Relaxed structures from a DFT study of the aqueous cleavage of the Sn-O bond of Sn(OH)3-OSn(OH)3 (a cluster model of SnO2) by H2SO4; 3 further explicit waters, its parts already together

They can include metastable forms and fragments. Learned potentials proposed many of the starting structures.

The reactants' complex (14 H, 14 O, 1 S and 2 Sn atoms, singlet), relaxed in B3LYP-D4 in a continuum of water:
31
pbc="F F F"
O 1.497 1.272 -1.682
Sn 0.469 -0.459 -1.443
O 0.861 -1.364 -3.181
O -1.344 0.465 -2.206
O -0.093 0.138 0.46
Sn -0.201 -0.872 2.358
O -0.131 -1.917 4.094
O -1.463 -2.111 1.371
O 1.762 -1.215 2.017
O -1.14 4.986 -0.449
S -0.783 3.609 -0.712
O -1.435 3.054 -1.915
O -0.957 2.712 0.437
O 0.767 3.643 -1.027
O -0.829 -2.14 -1.083
O -0.884 0.867 3.05
O 2.109 -1.467 -0.476
H 1.9 1.327 -2.564
H 1.57 -0.908 -3.662
H -1.411 1.471 -2.108
H -0.983 -1.892 4.557
H -1.612 -2.94 1.855
H 2.137 -1.862 2.638
H -0.422 1.076 0.49
H -2.174 0.089 -1.863
H -0.488 -2.997 -1.392
H -1.119 -2.242 -0.097
H 1.09 2.7 -1.28
H -0.992 0.814 4.015
H 2.059 -1.449 0.556
H 2.24 -2.39 -0.756

An intermediate (14 H, 14 O, 1 S and 2 Sn atoms, singlet), relaxed in B3LYP-D4 in a continuum of water:
31
pbc="F F F"
O -0.874 -0.075 -3.958
Sn -0.696 0.353 -2.016
O -1.832 2.004 -2.054
O -2.337 -0.934 -1.332
O -0.282 0.557 0.018
Sn 1.335 0.028 1.291
O 2.342 1.355 0.118
O 2.737 -0.123 2.716
O 1.822 -1.583 0.115
O -2.006 -1.893 1.105
S -1.59 -1.125 2.297
O -0.047 -1.171 2.375
O -2.097 -1.703 3.529
O -1.954 0.307 2.136
O 1.211 1.376 -2.187
O 0.415 1.708 2.471
O 0.373 -1.501 -1.912
H -1.35 0.632 -4.423
H -1.847 2.439 -1.186
H -3.211 -0.506 -1.362
H 3.302 1.217 0.143
H 2.471 -0.76 3.399
H 1.698 -2.422 0.586
H -1.101 0.687 0.548
H -2.224 -1.291 -0.394
H 1.752 1.385 -1.307
H 1.798 1.054 -2.892
H -0.532 1.485 2.636
H 0.831 1.815 3.345
H 1.019 -1.601 -1.085
H 0.875 -1.711 -2.718

The products' complex (14 H, 14 O, 1 S and 2 Sn atoms, singlet), relaxed in B3LYP-D4 in a continuum of water:
31
pbc="F F F"
O -1.355 -0.311 -3.754
Sn -1.356 0.017 -1.768
O -2.357 1.752 -1.879
O -3.3 -1.071 -1.476
O -1.468 0.183 0.383
Sn 1.741 -0.794 1.529
O 2.234 0.53 0.105
O 3.213 -1.774 2.401
O 1.648 -2.217 -0.092
O -0.332 2.069 1.93
S 0.975 2.181 2.604
O 1.452 0.731 2.945
O 0.887 2.882 3.877
O 1.989 2.753 1.7
O 0.572 0.987 -1.771
O -0.113 -1.5 1.851
O -0.465 -1.775 -1.415
H -1.874 0.363 -4.221
H -2.501 2.144 -1.003
H -3.327 -1.964 -1.864
H 2.333 1.421 0.52
H 3.544 -1.294 3.18
H 0.802 -2.041 -0.672
H -1.063 0.984 0.816
H -4.08 -0.601 -1.822
H 0.519 1.956 -1.843
H 1.231 0.777 -1.007
H -0.407 -1.28 2.751
H -1.076 -0.585 0.905
H -0.476 -2.322 -2.216
H 2.412 -2.204 -0.694

An intermediate (14 H, 14 O, 1 S and 2 Sn atoms, singlet), relaxed in B3LYP-D4 in a continuum of water:
31
pbc="F F F"
O -1.511 -0.172 -3.78
Sn -1.177 -0.002 -1.813
O -1.995 1.805 -1.569
O -3.14 -0.855 -1.176
O -0.775 -0.081 0.414
Sn 1.433 -0.802 1.535
O 2.157 0.521 0.18
O 3.106 -1.414 2.435
O 1.463 -2.242 -0.072
O -0.727 2.144 1.618
S 0.493 2.228 2.472
O 0.86 0.767 2.837
O 0.231 2.927 3.718
O 1.619 2.789 1.711
O 0.838 0.722 -1.945
O 0.119 -2.044 2.374
O -0.503 -1.901 -1.629
H -1.892 0.643 -4.145
H -1.685 2.26 -0.769
H -3.374 -1.715 -1.57
H 2.171 1.42 0.581
H 3.868 -0.879 2.158
H 0.681 -2.135 -0.746
H -0.859 0.841 0.873
H -3.91 -0.271 -1.301
H 0.909 1.642 -2.254
H 1.405 0.648 -1.066
H -0.277 -1.629 3.158
H -1.417 -0.666 0.859
H -0.396 -2.327 -2.495
H 2.284 -2.224 -0.593

A reactant or product on its own (4 H, 7 O, 1 S and 1 Sn atoms, singlet), relaxed in B3LYP-D4 in a continuum of water:
13
pbc="F F F"
O 0.25 2.098 -1.094
S -1.151 1.395 -0.934
O -2.11 2.449 -0.798
O -1.321 0.442 -1.999
O -1.039 0.647 0.41
Sn 0.355 -0.827 0.825
O -0.369 -2.595 0.4
O 0.753 -0.554 2.715
O 1.729 0.024 -0.322
H 0.308 -1.215 3.277
H -0.546 -2.694 -0.554
H 0.985 1.42 -0.978
H 2.155 -0.59 -0.947
